Relaxed structures from a DFT study of the As vacancy at the Ga core of the 30° Shockley partial in GaAs (F-43m)

They can include metastable forms and reference structures, such as a clean host or a free molecule. Learned potentials proposed many of the starting structures, and made any amorphous part.

The defect in the dipole's cell (As287Ga288, charge -1), relaxed in r2SCAN:
575
Lattice="21.4436 -19.6645 0.9696 20.3312 19.6645 -0.8532 0 0 16.0337" pbc="T T T"
As 12.505 9.386 -0.322
Ga 28.723 10.219 -0.292
As 17.198 6.128 -0.18
As 24.157 6.111 -0.165
Ga 19.52 6.937 -0.154
Ga 26.465 6.924 -0.22
As 19.489 9.39 -0.155
As 26.428 9.379 -0.214
Ga 14.837 10.218 -0.214
Ga 21.806 10.203 -0.156
As 14.854 12.676 -0.174
As 21.802 12.658 -0.113
Ga 17.185 13.489 -0.108
Ga 24.112 13.473 -0.147
As 24.13 15.928 -0.069
Ga 15.217 0.409 0.046
As 17.247 15.943 -0.015
Ga 19.574 16.772 -0.001
As 12.97 -0.461 0.137
As 31.707 -3.585 0.328
Ga 12.986 -2.922 0.283
Ga 10.728 -6.309 0.467
As 10.755 -3.899 0.475
As 8.39 -7.011 0.595
Ga 31.639 -5.997 0.599
Ga 6.093 -2.905 0.722
As 6.137 -0.43 0.86
Ga 33.973 -2.901 0.982
Ga 3.898 0.439 0.97
As 41.221 -0.428 1.109
Ga 38.927 0.404 1.171
As 4.217 2.881 1.206
As 34.185 -0.415 1.309
Ga 6.578 3.685 1.268
As 6.636 6.142 1.368
Ga 34.489 3.745 1.507
As 34.527 6.188 1.534
Ga 8.98 6.931 1.558
As 11.428 2.804 1.683
As 32.197 2.978 1.652
As 13.693 6.123 1.735
Ga 29.911 6.985 1.656
As 29.891 9.427 1.686
Ga 11.333 10.243 1.654
As 9.582 -0.625 1.763
Ga 27.713 3.619 1.784
Ga 13.746 3.668 1.799
As 27.635 6.093 1.757
Ga 16.021 6.943 1.812
Ga 22.997 6.928 1.839
As 16.002 9.398 1.805
As 22.961 9.383 1.842
Ga 25.271 10.197 1.797
As 25.26 12.649 1.837
As 30.085 -0.465 1.908
Ga 25.556 0.37 1.946
As 25.402 2.829 1.87
As 18.437 2.853 1.902
Ga 20.753 3.664 1.903
As 20.682 6.118 1.857
Ga 18.327 10.211 1.851
As 18.337 12.666 1.898
Ga 20.656 13.484 1.906
As 23.242 -0.432 2.011
As 20.703 15.939 1.997
Ga 23.018 16.769 1.968
Ga 23.408 -2.884 2.138
As 16.281 -0.419 2.104
Ga 11.766 0.391 2.072
Ga 18.582 0.403 2.053
As 18.728 -16.794 2.214
Ga 21.037 -15.962 2.18
Ga 21.108 -6.139 2.243
As 21.075 -3.687 2.162
As 28.103 -3.681 2.223
Ga 16.409 -2.872 2.206
As 21.106 -13.506 2.251
Ga 16.498 -12.673 2.311
Ga 23.425 -12.685 2.26
As 16.504 -10.221 2.332
As 23.453 -10.23 2.284
Ga 18.813 -9.407 2.286
Ga 25.777 -9.409 2.326
As 18.794 -6.954 2.266
As 25.778 -6.957 2.29
Ga 14.156 -6.162 2.347
As 14.116 -3.708 2.301
Ga 30.467 -2.89 2.272
Ga 28.109 -6.128 2.356
Ga 9.552 -3.013 2.407
Ga 32.191 0.63 2.352
As 30.452 -10.26 2.485
Ga 11.875 -9.447 2.462
As 11.861 -7.002 2.492
As 32.812 -6.962 2.588
Ga 7.23 -6.204 2.614
As 7.245 -3.759 2.672
Ga 7.492 0.411 2.747
Ga 35.144 -6.157 2.806
As 35.226 -3.708 2.936
Ga 37.559 -2.899 2.986
As 2.831 -0.429 2.98
Ga 0.545 0.414 3.044
As 37.795 -0.442 3.166
Ga 35.505 0.351 3.257
As 7.794 2.824 3.26
As 35.616 2.847 3.462
Ga 10.169 3.584 3.608
As 10.164 6.068 3.596
Ga 33.378 6.984 3.557
Ga 31.089 3.831 3.662
As 31.052 6.251 3.664
Ga 12.494 6.925 3.715
As 12.499 9.396 3.682
Ga 28.736 10.218 3.709
As 14.931 2.849 3.845
As 28.851 2.836 3.801
As 17.192 6.123 3.832
As 24.166 6.11 3.833
Ga 26.475 6.927 3.765
As 26.435 9.384 3.782
Ga 14.831 10.215 3.804
Ga 28.931 0.346 3.913
As 21.927 2.843 3.909
Ga 17.259 3.668 3.889
Ga 24.235 3.653 3.87
Ga 19.516 6.935 3.857
As 19.489 9.39 3.855
Ga 21.807 10.205 3.853
As 14.85 12.672 3.852
As 21.811 12.663 3.897
Ga 17.178 13.485 3.912
Ga 24.125 13.483 3.861
As 24.171 15.943 3.942
As 19.775 -0.423 4.042
As 26.637 -0.436 4.01
Ga 22.076 0.391 4.006
As 17.235 15.938 4.025
Ga 19.557 16.768 4.024
Ga 15.061 0.405 4.08
As 22.181 -16.787 4.178
Ga 17.574 -15.971 4.236
Ga 24.508 -15.956 4.187
As 17.585 -3.693 4.2
As 24.549 -3.696 4.186
Ga 19.891 -2.876 4.154
Ga 26.879 -2.88 4.184
As 12.735 -0.439 4.194
As 17.639 -13.51 4.298
As 24.583 -13.501 4.268
Ga 19.947 -12.688 4.263
Ga 26.915 -12.685 4.33
As 19.966 -10.231 4.288
As 26.952 -10.225 4.346
Ga 15.349 -9.416 4.347
Ga 22.283 -9.413 4.283
As 15.329 -6.967 4.335
As 22.269 -6.959 4.258
Ga 17.633 -6.145 4.27
Ga 24.592 -6.147 4.274
Ga 12.94 -2.889 4.295
As 13.049 -10.243 4.434
As 29.306 -6.934 4.399
Ga 29.286 -9.401 4.458
Ga 10.67 -6.146 4.484
Ga 31.641 -6.064 4.537
As 10.636 -3.665 4.497
As 31.666 -3.59 4.452
As 8.382 -6.997 4.6
Ga 6.16 -2.906 4.726
As 6.413 -0.442 4.819
Ga 32.249 0.637 4.839
Ga 34.037 -2.862 4.919
Ga 4.085 0.411 4.943
As 41.154 -0.431 5.14
Ga 38.865 0.407 5.217
As 4.246 2.868 5.205
As 34.374 -0.437 5.29
Ga 6.593 3.673 5.261
As 6.646 6.135 5.364
Ga 34.509 3.743 5.482
As 34.534 6.187 5.54
As 32.226 2.967 5.617
Ga 8.986 6.927 5.559
Ga 11.322 10.266 5.649
As 11.387 2.781 5.713
As 13.681 6.107 5.746
Ga 29.905 7.002 5.69
As 29.89 9.44 5.704
Ga 13.727 3.644 5.818
Ga 27.673 3.681 5.777
As 27.618 6.137 5.77
Ga 16.014 6.934 5.825
Ga 23.002 6.923 5.841
As 15.998 9.393 5.819
As 22.963 9.377 5.847
Ga 25.272 10.187 5.801
As 25.257 12.639 5.848
As 30.231 -0.363 5.908
As 25.379 2.847 5.884
As 18.446 2.85 5.906
Ga 20.761 3.661 5.908
As 20.688 6.114 5.861
Ga 18.326 10.206 5.861
As 18.335 12.662 5.911
Ga 20.655 13.483 5.914
As 23.194 -0.429 6.041
Ga 18.603 0.4 6.023
Ga 25.488 0.392 6.001
As 20.699 15.939 6.01
Ga 23.018 16.774 5.969
As 16.309 -0.426 6.05
As 18.714 -16.792 6.227
Ga 21.027 -15.962 6.193
As 21.034 -3.693 6.179
As 28.073 -3.658 6.25
Ga 16.418 -2.878 6.196
Ga 23.344 -2.88 6.16
As 21.1 -13.505 6.261
Ga 16.502 -12.673 6.317
Ga 23.418 -12.68 6.269
As 16.503 -10.222 6.344
As 23.449 -10.225 6.293
Ga 18.811 -9.409 6.297
Ga 25.776 -9.407 6.335
As 18.788 -6.957 6.279
As 25.773 -6.951 6.3
Ga 14.163 -6.165 6.34
Ga 21.1 -6.144 6.255
As 14.123 -3.712 6.277
Ga 11.627 0.38 6.268
Ga 11.877 -9.446 6.436
As 11.865 -7.004 6.433
Ga 28.1 -6.115 6.359
Ga 30.406 -2.791 6.372
As 30.45 -10.263 6.49
As 32.783 -6.924 6.598
Ga 7.226 -6.217 6.63
Ga 9.521 -3.012 6.623
As 7.222 -3.777 6.716
Ga 35.124 -6.14 6.817
As 2.867 -0.423 6.922
Ga 7.348 0.43 6.948
As 35.147 -3.688 6.961
Ga 37.501 -2.886 7.004
Ga 0.575 0.413 7.004
As 37.702 -0.424 7.214
As 9.516 -0.618 7.253
Ga 35.403 0.431 7.347
As 7.757 2.849 7.288
As 35.596 2.894 7.481
Ga 10.149 3.598 7.63
Ga 31.084 3.733 7.646
As 10.156 6.077 7.606
Ga 33.373 6.992 7.561
As 31.069 6.187 7.66
Ga 12.49 6.928 7.719
As 12.498 9.405 7.672
Ga 28.724 10.223 7.72
Ga 28.986 0.47 7.849
As 14.955 2.845 7.85
As 28.804 2.908 7.791
As 17.203 6.125 7.838
As 24.155 6.114 7.849
Ga 26.459 6.935 7.786
As 26.427 9.386 7.796
Ga 14.83 10.229 7.813
As 21.919 2.844 7.926
Ga 17.27 3.674 7.893
Ga 24.226 3.659 7.891
Ga 19.525 6.933 7.863
As 19.493 9.387 7.863
Ga 21.81 10.199 7.86
As 14.834 12.691 7.863
As 21.806 12.654 7.905
Ga 17.169 13.495 7.916
Ga 24.115 13.468 7.869
As 26.692 -0.407 7.986
Ga 22.034 0.39 8.037
As 17.19 15.948 8.041
As 24.135 15.924 7.951
Ga 19.538 16.771 8.034
As 19.729 -0.421 8.065
Ga 15.221 0.406 8.062
As 22.188 -16.79 8.178
Ga 24.516 -15.961 8.185
As 17.564 -3.689 8.217
As 24.509 -3.688 8.184
Ga 19.87 -2.872 8.176
Ga 26.819 -2.86 8.186
As 12.973 -0.46 8.153
Ga 17.572 -15.968 8.252
As 17.637 -13.508 8.31
As 24.585 -13.506 8.267
Ga 19.945 -12.688 8.274
Ga 26.918 -12.699 8.331
As 19.967 -10.232 8.297
Ga 22.282 -9.413 8.293
As 15.314 -6.961 8.347
As 22.268 -6.959 8.268
Ga 17.621 -6.143 8.282
Ga 24.587 -6.14 8.285
Ga 12.991 -2.922 8.298
As 13.029 -10.221 8.442
As 26.947 -10.236 8.352
Ga 15.338 -9.414 8.357
As 29.281 -6.945 8.399
Ga 29.278 -9.415 8.461
Ga 10.73 -6.307 8.483
Ga 31.577 -6.015 8.531
As 10.759 -3.898 8.49
As 8.392 -7.008 8.609
As 31.57 -3.544 8.551
Ga 6.097 -2.906 8.74
As 6.138 -0.431 8.878
Ga 33.952 -2.827 8.972
Ga 3.898 0.437 8.989
As 41.212 -0.43 9.129
Ga 38.918 0.398 9.196
As 4.217 2.88 9.224
As 34.17 -0.374 9.311
Ga 6.579 3.681 9.285
As 6.634 6.138 9.385
Ga 34.486 3.745 9.519
As 34.528 6.189 9.548
Ga 8.981 6.918 9.574
As 11.43 2.804 9.698
As 32.187 3.001 9.659
As 13.695 6.123 9.744
Ga 29.909 7.002 9.67
As 29.891 9.441 9.701
Ga 11.326 10.23 9.652
As 9.584 -0.625 9.779
Ga 13.748 3.667 9.813
Ga 27.675 3.693 9.823
As 27.621 6.146 9.782
Ga 16.024 6.941 9.827
As 16.005 9.397 9.819
Ga 25.275 10.194 9.816
As 30.024 -0.368 9.873
As 25.386 2.847 9.898
As 18.441 2.85 9.92
Ga 20.756 3.661 9.924
As 20.687 6.115 9.875
Ga 23.001 6.927 9.859
As 22.965 9.381 9.859
Ga 18.331 10.212 9.866
As 25.264 12.646 9.854
As 18.336 12.667 9.911
Ga 20.656 13.482 9.921
As 23.224 -0.423 10.039
Ga 25.532 0.388 9.999
As 20.699 15.937 10.011
Ga 23.015 16.768 9.982
As 16.284 -0.42 10.123
Ga 11.769 0.39 10.088
Ga 18.585 0.401 10.074
As 18.723 -16.799 10.233
Ga 21.033 -15.966 10.198
As 21.043 -3.688 10.191
As 27.959 -3.664 10.226
Ga 16.414 -2.873 10.225
Ga 23.357 -2.874 10.186
As 21.102 -13.51 10.268
Ga 16.498 -12.672 10.328
Ga 23.421 -12.69 10.276
As 16.503 -10.221 10.348
As 23.445 -10.234 10.301
Ga 18.811 -9.408 10.304
Ga 25.767 -9.415 10.34
As 18.791 -6.956 10.284
As 25.758 -6.961 10.314
Ga 21.103 -6.14 10.265
Ga 28.073 -6.105 10.34
As 14.12 -3.706 10.318
Ga 14.158 -6.16 10.364
Ga 9.557 -3.014 10.423
Ga 32.164 0.656 10.362
As 30.444 -10.269 10.499
Ga 11.878 -9.441 10.478
As 11.863 -6.998 10.509
Ga 30.232 -2.763 10.493
As 32.799 -6.925 10.556
Ga 7.234 -6.205 10.63
As 7.251 -3.76 10.688
Ga 35.134 -6.09 10.837
Ga 7.493 0.409 10.764
As 35.014 -3.652 11.048
Ga 37.423 -2.899 11.03
As 2.826 -0.43 10.997
Ga 0.538 0.413 11.063
As 37.774 -0.447 11.186
Ga 35.49 0.352 11.291
As 7.796 2.822 11.277
As 35.61 2.852 11.476
Ga 10.171 3.579 11.625
As 10.165 6.064 11.613
Ga 33.383 6.992 11.572
Ga 31.083 3.863 11.668
As 31.052 6.276 11.677
Ga 12.496 6.919 11.723
As 12.501 9.394 11.684
Ga 28.738 10.22 11.73
As 28.836 2.896 11.808
As 17.195 6.12 11.846
Ga 26.471 6.938 11.805
As 26.435 9.392 11.81
Ga 14.833 10.22 11.811
Ga 28.929 0.429 11.902
As 14.932 2.848 11.86
As 21.927 2.846 11.936
Ga 17.26 3.665 11.906
Ga 24.233 3.661 11.902
As 24.165 6.117 11.859
Ga 19.519 6.933 11.873
As 19.493 9.388 11.869
Ga 21.811 10.204 11.869
As 14.85 12.68 11.853
As 21.816 12.661 11.91
Ga 17.179 13.493 11.922
Ga 24.128 13.481 11.877
As 26.656 -0.443 12.023
Ga 22.075 0.392 12.041
As 17.209 15.946 12.021
As 24.176 15.941 11.952
Ga 19.54 16.771 12.025
As 19.775 -0.421 12.068
Ga 15.062 0.404 12.098
As 22.178 -16.789 12.195
Ga 24.506 -15.96 12.204
As 17.583 -3.692 12.227
As 24.529 -3.688 12.213
Ga 19.887 -2.873 12.191
As 12.736 -0.439 12.211
Ga 17.568 -15.97 12.252
As 17.638 -13.508 12.315
As 24.578 -13.505 12.285
Ga 19.947 -12.687 12.281
Ga 26.91 -12.698 12.348
As 19.966 -10.23 12.306
Ga 22.282 -9.411 12.303
As 22.269 -6.958 12.279
Ga 17.634 -6.143 12.29
Ga 24.588 -6.136 12.307
Ga 12.942 -2.889 12.312
Ga 26.866 -2.91 12.28
As 26.932 -10.238 12.365
Ga 15.352 -9.412 12.365
As 15.33 -6.963 12.353
As 29.221 -6.958 12.424
As 13.052 -10.237 12.45
Ga 29.267 -9.45 12.478
Ga 10.671 -6.145 12.502
As 10.637 -3.665 12.515
As 8.384 -6.995 12.62
Ga 31.607 -6.588 12.609
Ga 6.164 -2.907 12.74
As 6.413 -0.443 12.835
Ga 32.276 0.709 12.844
Ga 31.063 -2.67 12.895
Ga 4.084 0.41 12.958
Ga 33.686 -2.833 13.138
As 41.142 -0.428 13.156
Ga 38.849 0.406 13.238
As 4.245 2.867 13.221
As 34.364 -0.414 13.327
Ga 6.593 3.67 13.278
As 6.645 6.131 13.383
Ga 34.521 3.762 13.499
As 32.234 3.018 13.621
As 34.541 6.202 13.557
Ga 8.985 6.919 13.578
As 11.386 2.781 13.73
Ga 29.907 7 13.715
As 29.891 9.439 13.725
Ga 11.34 10.205 13.68
As 30.296 -0.421 13.759
Ga 13.727 3.643 13.831
Ga 27.687 3.665 13.819
As 13.681 6.106 13.758
As 27.624 6.126 13.803
Ga 16.014 6.932 13.836
As 16 9.39 13.824
Ga 25.271 10.19 13.827
As 25.388 2.843 13.908
As 18.444 2.852 13.926
Ga 20.759 3.663 13.93
As 20.686 6.117 13.881
Ga 23.001 6.926 13.865
As 22.962 9.38 13.868
Ga 18.327 10.206 13.872
As 25.256 12.641 13.869
As 18.341 12.661 13.916
Ga 20.66 13.483 13.924
Ga 18.601 0.402 14.046
Ga 25.519 0.384 14.01
As 20.706 15.94 14.003
Ga 23.022 16.775 13.974
As 28.354 -3.598 14.149
As 16.307 -0.425 14.07
As 23.216 -0.43 14.067
As 18.709 -16.791 14.243
Ga 21.023 -15.96 14.209
As 21.05 -3.688 14.211
Ga 16.415 -2.877 14.22
Ga 23.369 -2.884 14.205
As 21.101 -13.503 14.278
Ga 16.508 -12.663 14.334
Ga 23.42 -12.676 14.288
As 23.455 -10.219 14.31
Ga 18.815 -9.404 14.316
As 18.792 -6.952 14.299
As 25.796 -6.938 14.318
Ga 21.105 -6.139 14.278
As 14.121 -3.712 14.298
Ga 11.626 0.379 14.285
As 16.508 -10.214 14.362
Ga 25.782 -9.393 14.361
Ga 14.162 -6.165 14.359
Ga 28.106 -6.018 14.412
As 30.449 -10.271 14.515
Ga 11.878 -9.447 14.455
As 11.865 -7.005 14.451
Ga 7.226 -6.218 14.65
Ga 9.52 -3.012 14.64
As 32.817 -6.973 14.684
As 7.221 -3.777 14.733
Ga 35.16 -6.109 14.818
As 2.867 -0.422 14.935
As 35.163 -3.664 14.969
Ga 37.504 -2.879 15.01
Ga 0.575 0.415 15.016
Ga 7.348 0.43 14.964
As 37.69 -0.416 15.237
As 9.514 -0.618 15.27
As 7.757 2.849 15.306
Ga 35.385 0.447 15.373
As 35.596 2.906 15.504
Ga 10.147 3.598 15.648
As 10.155 6.075 15.627
Ga 33.372 6.987 15.58
Ga 31.091 3.713 15.668
As 31.071 6.17 15.682
Ga 12.494 6.917 15.738
Ga 29.082 0.295 15.828
As 28.851 2.785 15.788
As 14.951 2.848 15.867
As 21.921 2.844 15.945
Ga 17.266 3.677 15.91
Ga 24.232 3.655 15.908
As 26.741 -0.45 15.983
Ga 22.043 0.389 16.05
Ga 27.012 -2.905 16.109
As 19.735 -0.42 16.083
As 22.189 -16.788 16.193
Ga 24.516 -15.958 16.201
As 17.566 -3.688 16.237
As 24.626 -3.684 16.19
Ga 19.875 -2.872 16.198
Ga 17.574 -15.962 16.27
As 17.64 -13.502 16.327
As 24.588 -13.502 16.284
Ga 19.949 -12.683 16.292
Ga 26.921 -12.692 16.35
As 19.973 -10.226 16.314
Ga 22.289 -9.406 16.311
As 22.282 -6.953 16.285
Ga 17.621 -6.142 16.3
Ga 24.605 -6.133 16.299
As 26.959 -10.229 16.371
Ga 15.338 -9.415 16.375
As 15.314 -6.962 16.365
As 29.319 -6.921 16.421
As 13.028 -10.225 16.46
Ga 29.287 -9.387 16.486
